Relaxed structures from a DFT study of interstitial O near the interface of amorphous Al2O3 on amorphous InGa3Zn2O8

They can include metastable forms and reference structures, such as a clean host or a free molecule. Learned potentials proposed many of the starting structures, and made any amorphous part.

A periodic cell (Al52Ga30In10O159Zn20, charge -1, net moment 1 μB), relaxed in r2SCAN:
271
Lattice="11 0 0 0 11 0 0 0 25.3497" pbc="T T T"
Ga 8.3 3.858 0.292
O 7.797 9.315 0.251
O 0.265 9.869 0.307
In 2.502 3.846 0.394
Zn 7.235 0.206 0.58
Zn 3.613 0.67 0.671
O 5.59 7.144 0.78
Ga 5.526 5.181 0.964
Ga 3.393 7.276 1.009
Ga 9.539 9.077 0.955
O 3.664 5.41 1.149
O 5.839 3.142 1.225
O 8.888 5.428 1.233
In 10.928 6.144 1.226
O 1.483 7.678 1.204
O 2.979 2.261 1.695
O 8.958 2.795 1.675
Zn 10.903 2.83 1.734
O 3.279 10.104 1.748
O 0.353 0.947 1.792
Zn 1.438 9.654 1.906
O 6.222 0.312 2.236
O 8.967 10.478 2.186
O 9.852 7.758 2.342
O 0.729 4.451 2.353
Ga 6.05 2.068 2.649
O 5.975 5.459 2.814
Zn 8.289 6.396 2.817
O 3.887 7.789 2.78
Ga 10.273 0.328 3.164
O 7.227 7.961 3.156
Zn 8.655 3.693 3.297
Ga 5.584 7.246 3.293
Ga 2.81 1.985 3.468
Ga 3.843 9.857 3.464
In 7.282 9.979 3.483
O 0.382 9.791 3.614
O 4.641 2.517 3.884
Zn 4.747 4.542 3.92
O 0.95 6.7 3.93
O 7.266 2.433 3.993
Ga 10.702 8.042 3.969
Ga 1.243 4.796 4.09
O 2.864 0.331 4.17
O 10.017 1.789 4.316
O 8.71 5.229 4.359
Zn 2.797 7.117 4.359
O 5.405 9.756 4.421
O 1.738 2.923 4.59
O 3.09 5.177 4.701
O 8.623 10.647 4.972
O 5.107 7.201 5.145
O 2.938 8.902 5.06
Zn 1.583 10.327 5.134
Ga 8.32 1.496 5.236
Ga 5.5 2.436 5.573
O 5.9 4.248 5.647
O 10.026 7.977 5.65
O 0.515 4.67 5.847
Zn 10.728 2.862 5.854
Ga 4.61 8.84 5.98
O 6.663 1.145 6.164
In 7.811 4.964 6.257
Zn 4.805 5.845 6.408
O 8.777 2.842 6.522
In 2.448 3.846 6.53
Zn 10.743 6.307 6.593
O 4.053 2.421 6.747
In 9.12 9.548 6.715
O 0.536 10.279 6.699
O 4.537 10.431 7.013
O 7.086 9.146 7.235
Ga 6.312 10.796 7.409
O 0.971 2.429 7.452
O 9.197 5.73 7.522
O 1.349 7.03 7.462
O 6.31 6.014 7.655
Zn 1.518 0.557 7.762
O 3.65 5.076 7.757
O 4.21 8.035 7.806
Ga 0.858 8.719 7.76
O 8.851 0.23 8.111
Ga 4.446 1.909 8.46
In 8.041 2.201 8.49
O 10.126 8.81 8.476
O 6.124 1.153 8.727
Zn 2.884 6.69 8.708
Ga 3.859 9.773 8.691
In 6.179 7.816 8.79
O 3.15 0.727 8.903
Ga 5.44 4.823 8.933
O 2.017 9.537 8.884
O 7.125 3.99 9.056
Ga 0.377 2.73 9.21
Zn 8.781 5.114 9.281
O 9.659 3.216 9.547
O 0.247 0.875 9.733
O 4.506 3.288 9.67
O 5.487 9.694 9.65
O 1.614 3.958 9.822
Ga 9.588 10.941 9.817
Ga 9.514 7.9 9.933
O 4.863 6.288 9.97
O 7.784 7.332 9.996
Zn 1.904 0.039 10.364
O 10.055 6.223 10.409
Zn 6.305 0.233 10.578
O 8.21 1.013 10.586
O 2.091 6.929 10.611
Ga 3.083 3.35 10.822
O 9.81 9.476 10.996
In 0.748 5.391 11.204
O 3.004 9.798 11.299
O 2.455 1.747 11.494
In 9.178 2.604 11.684
Zn 7.87 6.32 11.744
Ga 4.458 6.362 11.771
Ga 2.199 8.29 11.882
O 5.314 1.039 12.046
O 3.532 4.678 12.044
O 0.023 3.534 12.079
O 8.205 4.461 12.118
O 6.099 6.909 12.412
Zn 3.678 0.173 12.501
O 10.298 1.054 12.809
Ga 1.072 1.557 12.767
Ga 9.871 9.132 12.856
O 3.507 7.482 12.958
O 8.526 7.852 12.972
O 0.645 8.355 12.996
O 0.65 5.678 13.297
Ga 6.187 1.885 13.386
O 1.982 0.06 13.476
Ga 6.762 8.257 13.533
O 8.031 2.118 13.605
O 5.99 3.697 13.648
Zn 4.097 4.135 13.775
Al 7.842 4.102 13.812
O 6.592 10.055 13.755
Al 0.192 4.08 13.867
O 1.417 2.789 14.025
Al 0.719 7.095 14.286
O 9.731 10.046 14.447
Ga 9.463 0.96 14.579
O 9.546 4.006 14.566
O 7.524 5.63 14.761
Al 3.765 7.522 14.794
O 4.216 5.725 15.003
O 5.533 1.381 15.098
O 5.774 7.633 15.071
O 3.417 9.316 15.088
Al 2.065 10.504 15.12
O 2.12 6.848 15.268
Al 6.501 10.863 15.294
O 10.365 7.319 15.361
O 3.328 3.462 15.527
Al 5.899 5.808 15.591
Al 8.786 6.535 15.718
Al 1.545 2.541 15.809
O 0.849 4.329 15.79
O 8.088 0.398 15.902
O 10.595 1.921 15.873
Al 2.546 5.172 15.87
O 2.368 0.982 16.032
Al 9.988 9.045 15.971
O 0.747 9.689 16.011
O 8.283 8.256 16.051
Al 4.84 2.719 16.155
Al 9.881 3.582 16.355
O 5.879 4.144 16.438
O 5.775 9.825 16.488
Al 6.62 8.238 16.716
Al 4.119 9.364 16.739
O 8.177 2.887 16.946
O 9.071 5.197 16.887
O 6.755 6.393 17.132
O 4.126 7.658 17.055
Al 7.39 4.438 17.331
Al 8.049 1.226 17.478
O 2.64 5.325 17.616
O 2.994 10.242 17.644
O 4.435 1.984 17.659
Al 1.255 9.678 17.74
O 1.66 2.617 17.756
Al 2.805 1.073 17.915
O 10.257 9.19 18.004
O 10.441 3.521 18.171
Al 2.973 6.978 18.216
O 1.511 8.004 18.209
O 6.631 0.606 18.328
O 6.912 8.56 18.437
O 9.459 0.85 18.473
Al 0.03 1.839 18.513
Al 1.338 4.364 18.468
O 1.001 0.248 18.562
O 0.258 5.792 18.672
Al 10.82 7.531 18.819
Al 9.565 5.099 18.872
Al 7.336 6.861 18.894
O 9.09 6.91 18.916
O 7.62 4.83 19.034
Al 5.271 1.59 19.215
Al 9.547 10.275 19.338
Al 6.456 10.064 19.392
O 3.528 0.98 19.651
O 4.799 9.358 19.669
O 3.588 6.739 19.829
O 6.19 2.906 20.078
O 6.135 6.496 20.129
O 0.581 1.939 20.214
O 1.993 4.23 20.158
O 8.051 10.043 20.21
Al 1.064 0.211 20.483
Al 6.319 4.717 20.527
O 0.022 7.864 20.539
O 5.814 0.485 20.645
O 9.851 4.816 20.606
O 2.199 9.808 20.577
Al 4.973 7.817 20.659
Al 3.895 10.531 20.67
O 10.489 10.453 20.78
Al 3.006 5.495 21.031
O 4.618 4.528 21.244
Al 1.33 3.048 21.317
Al 10.861 6.199 21.253
Al 6.654 1.884 21.509
Al 1.74 8.253 21.481
O 1.571 6.435 21.602
O 6.275 8.661 21.651
O 3.609 8.135 21.902
Al 7.69 9.575 21.888
O 8.365 2.308 22.022
O 7.394 4.838 22.021
Al 9.148 4.163 22.163
O 1.087 0.407 22.286
O 2.725 2.417 22.271
O 0.124 3.647 22.424
O 3.991 10.914 22.493
Al 10.692 10.216 22.594
Al 4.103 3.5 22.719
O 9.867 6.124 22.691
O 9.172 9.073 22.727
O 5.66 2.494 22.849
O 3.101 5.033 22.799
O 7.192 0.059 22.893
O 0.87 8.854 23.04
Al 2.559 0.825 23.059
Al 6.747 5.699 23.428
O 5.219 6.432 23.425
Al 8.512 1.303 23.489
Al 4.255 7.846 23.485
Al 5.457 10.72 23.497
Al 9.321 7.495 23.563
O 10.027 0.454 23.911
Al 0.029 3.9 24.124
O 9.266 3.896 24.057
O 7.692 7.067 24.084
O 5.405 9.089 24.178
O 4.086 3.253 24.527
O 2.925 7.948 24.643
O 2.154 0.522 24.719
Al 5.763 2.547 24.751
O 6.651 4.55 24.84
Al 1.105 8.369 24.782
O 5.276 0.747 24.942
O 7.585 1.9 24.881
O 0.941 5.118 24.995
O 10.323 7.689 25.01
O 0.537 2.556 25.146
Al 6.607 8.11 25.053
Al 0.44 0.716 25.265

A periodic cell (Al52Ga30In10O159Zn20, charge -2), relaxed in r2SCAN:
271
Lattice="11 0 0 0 11 0 0 0 25.3497" pbc="T T T"
O 7.729 9.316 0.237
Ga 8.231 3.971 0.321
O 0.226 9.924 0.348
In 2.393 3.896 0.425
Zn 7.156 0.186 0.587
Zn 3.508 0.69 0.692
O 5.525 7.195 0.738
Ga 5.429 5.234 0.944
Ga 3.429 7.391 0.929
Ga 9.475 9.096 0.951
O 3.579 5.492 1.087
O 5.755 3.176 1.23
O 8.855 5.52 1.21
In 10.906 6.186 1.174
O 1.472 7.701 1.158
O 2.931 2.314 1.693
O 8.826 2.875 1.702
O 0.272 1.003 1.847
Zn 10.777 2.879 1.772
O 3.21 10.128 1.76
Zn 1.379 9.643 1.943
O 6.168 0.321 2.25
O 8.916 10.493 2.192
O 0.697 4.485 2.333
O 9.835 7.787 2.341
Ga 5.996 2.08 2.639
O 5.903 5.487 2.785
Zn 8.281 6.429 2.831
O 3.865 7.834 2.758
Ga 10.212 0.336 3.208
O 7.194 7.976 3.162
Ga 5.547 7.27 3.295
Zn 8.563 3.698 3.367
Ga 2.761 2.005 3.467
Ga 3.804 9.873 3.467
In 7.245 9.995 3.498
O 0.343 9.813 3.648
O 4.594 2.526 3.882
Zn 4.717 4.549 3.923
O 0.921 6.723 3.924
O 7.188 2.409 4.026
Ga 10.667 8.058 3.978
Ga 1.206 4.818 4.085
O 2.822 0.351 4.17
O 9.95 1.834 4.329
Zn 2.773 7.133 4.325
O 8.639 5.253 4.382
O 5.37 9.768 4.421
O 1.69 2.944 4.583
O 3.054 5.192 4.688
O 2.907 8.917 5.05
O 8.621 10.66 4.967
O 5.065 7.209 5.14
Zn 1.565 10.352 5.174
Ga 8.277 1.496 5.274
Ga 5.487 2.429 5.565
O 5.87 4.252 5.636
O 9.954 7.967 5.636
O 0.475 4.686 5.844
Zn 10.678 2.885 5.894
Ga 4.576 8.849 5.978
O 6.633 1.133 6.207
In 7.766 4.979 6.3
Zn 4.76 5.843 6.395
O 8.731 2.853 6.545
In 2.405 3.834 6.533
Zn 10.713 6.331 6.597
O 4.034 2.43 6.738
In 9.108 9.554 6.727
O 0.515 10.26 6.731
O 4.507 10.435 7.007
O 7.069 9.148 7.222
O 1.337 7.043 7.434
O 0.939 2.432 7.469
O 9.18 5.735 7.543
Ga 6.273 10.779 7.476
O 6.269 6.02 7.641
O 3.619 5.072 7.747
O 4.173 8.037 7.799
Ga 0.856 8.716 7.816
Zn 1.409 0.53 7.897
O 8.85 0.225 8.137
Ga 4.416 1.921 8.454
In 8.014 2.189 8.521
O 10.104 8.761 8.457
Zn 2.855 6.673 8.699
Ga 3.821 9.777 8.683
O 6.094 1.171 8.764
In 6.148 7.817 8.777
O 3.144 0.722 8.905
Ga 5.414 4.825 8.938
O 7.107 4.001 9.024
O 1.992 9.542 8.962
Ga 0.382 2.729 9.255
Zn 8.786 5.084 9.293
O 9.648 3.204 9.548
O 5.492 9.727 9.575
O 0.279 0.853 9.727
O 4.474 3.296 9.668
O 1.592 4.011 9.8
Ga 9.457 7.913 9.925
Ga 9.59 10.978 9.854
O 4.859 6.293 9.976
O 7.73 7.369 10.007
Zn 2.093 0.117 10.515
O 9.976 6.24 10.452
O 2.037 6.937 10.544
Zn 6.209 0.253 10.627
O 8.185 1.03 10.602
Ga 3.044 3.376 10.828
O 9.773 9.481 10.985
In 0.711 5.426 11.19
O 3.125 9.757 11.362
O 2.325 1.825 11.453
In 9.178 2.604 11.704
Zn 7.891 6.298 11.728
Ga 4.497 6.344 11.794
Ga 2.238 8.256 11.836
O 3.578 4.67 12.034
O 10.926 3.658 12.071
O 8.126 4.427 12.107
O 5.246 0.854 12.184
O 6.133 6.892 12.427
O 10.324 1.07 12.799
Ga 1.145 1.446 12.849
Ga 9.9 9.102 12.826
O 3.516 7.434 12.945
O 0.659 8.33 12.916
O 8.556 7.818 12.979
Zn 3.919 10.524 13.005
O 0.819 5.67 13.291
Ga 6.168 1.808 13.418
O 1.985 10.994 13.547
O 8.033 2.099 13.631
Ga 6.802 8.212 13.563
O 5.978 3.623 13.67
Al 0.203 4.109 13.839
Zn 4.114 4.129 13.766
Al 7.808 4.07 13.81
O 6.549 9.999 13.818
O 1.414 2.812 13.976
Al 0.832 7.114 14.231
O 9.736 10.02 14.411
Ga 9.458 0.938 14.56
O 9.547 4.108 14.559
O 7.498 5.589 14.77
O 3.579 9.417 14.755
Al 3.849 7.636 14.88
O 4.239 5.758 14.991
O 5.847 7.612 15.116
O 5.533 1.34 15.152
Al 2.203 10.459 15.228
O 2.18 6.945 15.292
O 10.434 7.267 15.256
Al 6.461 10.811 15.367
O 3.347 3.469 15.495
Al 5.899 5.797 15.633
Al 8.884 6.431 15.604
O 10.574 1.953 15.787
Al 1.549 2.573 15.757
O 0.892 4.363 15.752
Al 2.583 5.214 15.788
O 8.083 0.35 15.907
Al 10.045 8.972 15.877
O 2.363 1.029 16.007
O 8.385 8.156 16.022
O 0.764 9.634 16
Al 4.83 2.705 16.166
Al 9.842 3.565 16.342
O 5.859 4.135 16.473
O 5.824 9.752 16.589
Al 6.753 8.19 16.711
O 8.145 2.875 16.894
O 9.071 5.203 16.896
O 4.105 7.702 17.046
O 6.752 6.366 17.19
Al 7.39 4.438 17.343
O 2.941 10.21 17.414
Al 8.061 1.216 17.466
O 2.714 5.334 17.525
Al 4.402 9.347 17.533
O 4.41 1.945 17.663
O 1.64 2.617 17.694
Al 1.219 9.627 17.733
Al 2.772 1.052 17.872
O 10.379 3.473 18.136
O 10.333 9.122 18.106
Al 2.968 6.944 18.174
O 1.532 7.976 18.254
O 6.66 0.615 18.373
O 9.537 0.858 18.383
Al 1.457 4.353 18.376
O 7.111 8.525 18.429
O 1.048 0.24 18.55
Al 0.073 1.869 18.516
O 0.29 5.702 18.61
Al 9.603 5.013 18.912
Al 7.419 6.796 18.95
Al 10.906 7.424 18.93
O 7.649 4.753 19.058
O 9.174 6.838 19.112
Al 5.22 1.494 19.213
O 4.832 9.375 19.274
Al 9.666 10.338 19.305
Al 6.623 9.976 19.48
O 3.506 0.84 19.63
O 3.575 6.833 19.812
O 2.229 4.188 19.933
O 6.077 6.382 20.05
O 0.66 2.002 20.198
O 6.007 2.849 20.181
O 8.203 10.4 20.233
Al 1.174 0.271 20.475
Al 5.082 7.84 20.458
Al 6.188 4.654 20.584
O 2.235 9.787 20.618
O 5.739 0.349 20.655
O 9.851 4.668 20.656
O 0.402 7.443 20.682
O 10.657 10.312 20.729
Al 3.965 10.418 20.8
O 6.66 8.682 20.969
Al 2.924 5.613 21.051
Al 1.228 3.331 21.3
Al 6.565 1.744 21.542
O 4.454 4.663 21.496
Al 10.923 5.894 21.451
Al 1.688 8.357 21.557
O 4.332 8.862 21.71
Al 7.761 9.683 21.81
O 1.391 5.071 21.918
O 8.251 2.221 22.012
O 7.316 4.782 22.022
Al 9.037 3.918 22.137
O 2.732 7.096 22.204
O 1.061 0.455 22.272
O 2.591 2.624 22.352
O 10.801 3.238 22.464
O 3.909 0.189 22.557
Al 10.689 10.295 22.583
Al 4.129 3.416 22.698
O 9.172 9.123 22.689
O 9.875 6.141 22.775
O 7.094 0.068 22.863
O 5.62 2.441 22.885
Al 2.446 1.004 23.09
O 0.817 8.938 23.065
Al 4.067 7.891 23.209
O 5.193 6.568 23.344
Al 6.682 5.736 23.392
Al 8.445 1.299 23.53
Al 9.296 7.541 23.548
Al 5.329 10.8 23.544
O 9.967 0.461 23.92
O 7.644 7.117 24.005
O 9.122 3.895 24.072
Al 10.904 3.861 24.079
O 5.387 9.144 24.068
O 4.04 3.457 24.48
O 2.935 8.172 24.623
O 2.056 0.639 24.742
Al 5.703 2.592 24.791
O 6.571 4.61 24.841
Al 1.093 8.461 24.795
O 7.497 1.873 24.901
O 0.846 5.101 24.934
O 5.168 0.817 24.999
O 10.28 7.766 25.008
Al 6.511 8.139 24.953
O 0.398 2.592 25.21
Al 0.356 0.764 25.322

A periodic cell (Al52Ga30In10O159Zn20, charge -1, net moment 1 μB), relaxed in r2SCAN:
271
Lattice="11 0 0 0 11 0 0 0 25.3497" pbc="T T T"
In 2.479 3.862 0.344
Ga 8.295 3.893 0.292
O 7.823 9.315 0.26
O 0.268 9.873 0.301
Zn 7.426 0.258 0.676
Zn 3.603 0.687 0.691
O 5.594 7.135 0.794
Ga 5.498 5.17 0.96
Ga 3.372 7.274 1.022
Ga 9.556 9.075 0.957
O 5.795 3.143 1.217
O 3.636 5.413 1.158
O 8.863 5.452 1.247
In 10.905 6.15 1.239
O 1.468 7.684 1.21
O 2.954 2.294 1.679
O 8.94 2.805 1.661
Zn 10.893 2.848 1.696
O 0.335 0.964 1.769
O 3.274 10.111 1.75
Zn 1.432 9.676 1.902
O 6.235 0.321 2.22
O 8.949 10.52 2.16
O 0.676 4.464 2.374
O 9.839 7.777 2.359
Ga 6.032 2.073 2.639
O 5.957 5.455 2.813
Zn 8.277 6.41 2.838
O 3.873 7.798 2.781
Ga 10.264 0.356 3.152
O 7.209 7.973 3.16
Zn 8.651 3.7 3.293
Ga 5.569 7.243 3.277
Ga 2.79 2.007 3.452
Ga 3.826 9.868 3.469
In 7.261 9.988 3.495
O 0.363 9.815 3.604
O 4.625 2.519 3.877
Zn 4.727 4.544 3.917
O 0.946 6.716 3.939
O 7.252 2.443 3.982
Ga 10.702 8.061 3.976
Ga 1.224 4.809 4.095
O 2.84 0.35 4.152
O 10.002 1.811 4.305
O 8.7 5.232 4.364
Zn 2.793 7.126 4.369
O 5.386 9.781 4.427
O 1.723 2.934 4.588
O 3.077 5.183 4.705
O 8.621 10.659 4.96
O 5.083 7.215 5.136
O 2.92 8.922 5.058
Zn 1.567 10.354 5.128
Ga 8.307 1.508 5.226
Ga 5.488 2.441 5.565
O 5.888 4.253 5.645
O 10.021 7.992 5.654
Zn 10.72 2.872 5.853
O 0.505 4.679 5.855
Ga 4.593 8.852 5.98
O 6.652 1.149 6.151
In 7.801 4.967 6.261
Zn 4.799 5.853 6.4
O 8.768 2.847 6.518
In 2.441 3.854 6.529
Zn 10.735 6.318 6.595
O 4.043 2.426 6.744
In 9.117 9.566 6.713
O 0.524 10.293 6.694
O 4.525 10.442 7.014
O 7.082 9.16 7.227
O 0.966 2.435 7.449
Ga 6.301 10.805 7.402
O 9.189 5.738 7.522
O 1.347 7.042 7.452
O 6.303 6.027 7.645
Zn 1.515 0.562 7.765
O 3.646 5.086 7.755
O 4.203 8.046 7.805
Ga 0.852 8.73 7.751
O 8.854 0.241 8.11
Ga 4.443 1.919 8.457
In 8.039 2.209 8.489
O 10.122 8.817 8.471
O 6.122 1.163 8.72
Zn 2.877 6.698 8.703
Ga 3.853 9.784 8.695
In 6.178 7.826 8.784
O 3.149 0.74 8.908
Ga 5.435 4.833 8.925
O 2.009 9.556 8.872
O 7.122 4 9.04
Ga 0.376 2.738 9.207
Zn 8.777 5.121 9.281
O 9.657 3.225 9.545
O 5.488 9.703 9.644
O 0.246 0.886 9.732
O 4.506 3.298 9.666
O 1.613 3.964 9.822
Ga 9.589 10.949 9.815
Ga 9.512 7.907 9.928
O 4.867 6.299 9.966
O 7.782 7.341 9.991
Zn 1.902 0.052 10.367
O 10.047 6.23 10.413
Zn 6.306 0.24 10.571
O 8.209 1.02 10.582
O 2.078 6.938 10.598
Ga 3.085 3.358 10.821
O 9.815 9.483 10.991
In 0.744 5.397 11.203
O 3.008 9.805 11.286
O 2.462 1.754 11.497
In 9.183 2.606 11.683
Zn 7.885 6.326 11.742
Ga 4.478 6.367 11.768
Ga 2.204 8.295 11.87
O 5.323 1.036 12.048
O 3.545 4.686 12.037
O 0.022 3.541 12.078
O 8.21 4.464 12.117
O 6.114 6.916 12.413
Zn 3.683 0.174 12.498
O 10.307 1.049 12.795
Ga 1.08 1.554 12.77
O 3.521 7.492 12.942
Ga 9.882 9.138 12.85
O 8.539 7.857 12.967
O 0.655 8.357 12.989
O 0.661 5.678 13.297
Ga 6.204 1.877 13.387
O 1.988 0.054 13.474
Ga 6.779 8.262 13.537
O 8.049 2.118 13.607
O 6.006 3.691 13.648
Zn 4.118 4.135 13.762
Al 7.85 4.11 13.813
O 6.613 10.061 13.765
Al 0.193 4.082 13.866
O 1.419 2.794 14.022
Al 0.73 7.098 14.28
O 9.741 10.047 14.441
Ga 9.472 0.96 14.573
O 9.552 4.025 14.573
O 7.532 5.64 14.758
Al 3.78 7.526 14.775
O 4.236 5.731 14.987
O 5.554 1.382 15.099
O 5.787 7.641 15.072
O 3.425 9.313 15.085
Al 2.071 10.5 15.122
O 2.138 6.851 15.252
Al 6.519 10.866 15.308
O 10.376 7.322 15.354
O 3.345 3.464 15.506
Al 5.912 5.817 15.596
Al 8.801 6.533 15.717
O 10.594 1.928 15.845
Al 1.543 2.532 15.806
O 0.865 4.327 15.804
Al 2.57 5.173 15.848
O 8.111 0.394 15.916
O 2.378 0.98 16.021
Al 9.998 9.045 15.966
O 0.745 9.698 16.02
Al 4.856 2.728 16.144
O 8.298 8.257 16.057
Al 9.881 3.577 16.364
O 5.893 4.154 16.44
O 5.784 9.829 16.497
Al 6.632 8.241 16.722
Al 4.127 9.362 16.737
O 9.075 5.203 16.895
O 8.185 2.89 16.953
O 6.772 6.4 17.138
O 4.15 7.66 17.065
Al 7.401 4.445 17.343
Al 8.079 1.23 17.488
O 4.447 1.988 17.641
O 2.664 5.331 17.588
O 2.998 10.242 17.634
O 1.662 2.607 17.738
Al 1.256 9.689 17.753
Al 2.815 1.073 17.909
O 10.278 9.189 18.041
O 10.449 3.515 18.182
Al 2.978 6.979 18.205
O 1.528 8.014 18.202
O 6.654 0.611 18.331
Al 1.316 4.372 18.379
O 6.941 8.566 18.439
O 9.48 0.867 18.506
O 1.02 0.255 18.591
Al 0.066 1.855 18.588
O 0.245 5.801 18.57
Al 10.855 7.521 18.837
Al 9.577 5.119 18.888
Al 7.354 6.865 18.907
O 7.64 4.834 19.046
O 9.109 6.934 18.981
Al 5.278 1.589 19.195
Al 6.476 10.065 19.385
Al 9.556 10.285 19.353
O 3.564 0.965 19.624
O 4.829 9.346 19.686
O 3.54 6.742 19.841
O 6.16 2.916 20.076
O 1.945 4.248 20.053
O 6.104 6.479 20.088
O 8.058 10.047 20.232
O 0.657 1.954 20.273
Al 1.089 0.218 20.524
Al 6.287 4.719 20.533
O 5.817 0.481 20.642
O 9.878 4.849 20.622
O 0.201 7.748 20.571
O 2.24 9.82 20.61
Al 4.975 7.8 20.664
Al 3.938 10.543 20.674
O 10.527 10.395 20.781
Al 3.002 5.401 20.958
O 4.597 4.598 21.304
Al 10.937 6.139 21.349
Al 1.391 3.145 21.388
Al 6.628 1.886 21.499
Al 1.82 8.251 21.517
O 6.303 8.577 21.671
O 1.686 6.364 21.764
O 3.644 8.129 21.925
Al 7.682 9.545 21.902
O 8.336 2.28 22.013
O 7.384 4.837 22.016
Al 9.133 4.086 22.143
O 2.835 2.26 22.168
O 1.081 0.358 22.335
O 10.978 3.525 22.396
O 4.024 10.848 22.511
O 2.427 4.403 22.57
Al 10.695 10.178 22.605
Al 4.095 3.497 22.677
O 9.178 9.042 22.723
O 5.66 2.507 22.842
O 9.932 6.116 22.76
O 7.183 0.021 22.914
O 0.886 8.82 23.049
Al 2.582 0.743 23.067
Al 6.695 5.686 23.424
Al 8.49 1.276 23.485
O 5.11 6.331 23.451
Al 4.28 7.837 23.512
Al 9.3 7.474 23.584
Al 5.465 10.714 23.555
O 10.006 0.433 23.917
Al 0.011 3.92 24.083
O 9.238 3.901 24.063
O 7.649 7.059 24.07
O 5.424 9.068 24.208
O 4.101 3.388 24.48
O 2.157 0.525 24.731
Al 5.746 2.563 24.741
O 2.928 7.939 24.651
O 6.645 4.546 24.846
Al 1.101 8.356 24.792
O 5.205 0.799 24.926
O 7.571 1.877 24.881
O 0.896 5.133 25.005
O 10.303 7.697 25.028
O 0.538 2.572 25.114
Al 6.629 8.115 25.101
Al 0.434 0.727 25.24
